Relaxed structures: AuSn with Pd on 5 of 10 Au sites and Al on 2 of 10 Sn sites

The cell and atoms relaxed within their starting symmetry. The learned potential PET-MAD chose the sites of any additives.

The crystal (Al2Au5Pd5Sn8), relaxed in r2SCAN:
20
Lattice="6.9661 -0.0212 -0.178 -0.0246 7.061 -0.0116 -0.5539 -3.5413 8.3735" pbc="T T T"
Sn 2.404 1.146 0.744
Sn 5.929 2.357 0.722
Pd 4.79 0.027 1.608
Pd 1.306 3.555 1.641
Sn 3.669 4.694 2.419
Sn 0.113 5.851 2.555
Pd 6.004 3.482 3.219
Au 2.572 0.013 3.392
Sn 4.985 1.171 4.102
Sn 1.436 2.46 4.13
Pd 0.385 -0.066 5.061
Au 3.976 3.792 5.076
Al 6.473 -2.422 5.524
Al 2.521 -1.216 5.806
Au 5.007 -0.444 6.371
Pd 1.59 3.592 6.548
Sn 0.425 1.06 7.49
Sn 3.915 2.434 7.479
Au 6.377 3.49 8.072
Au 2.915 -0.013 8.159
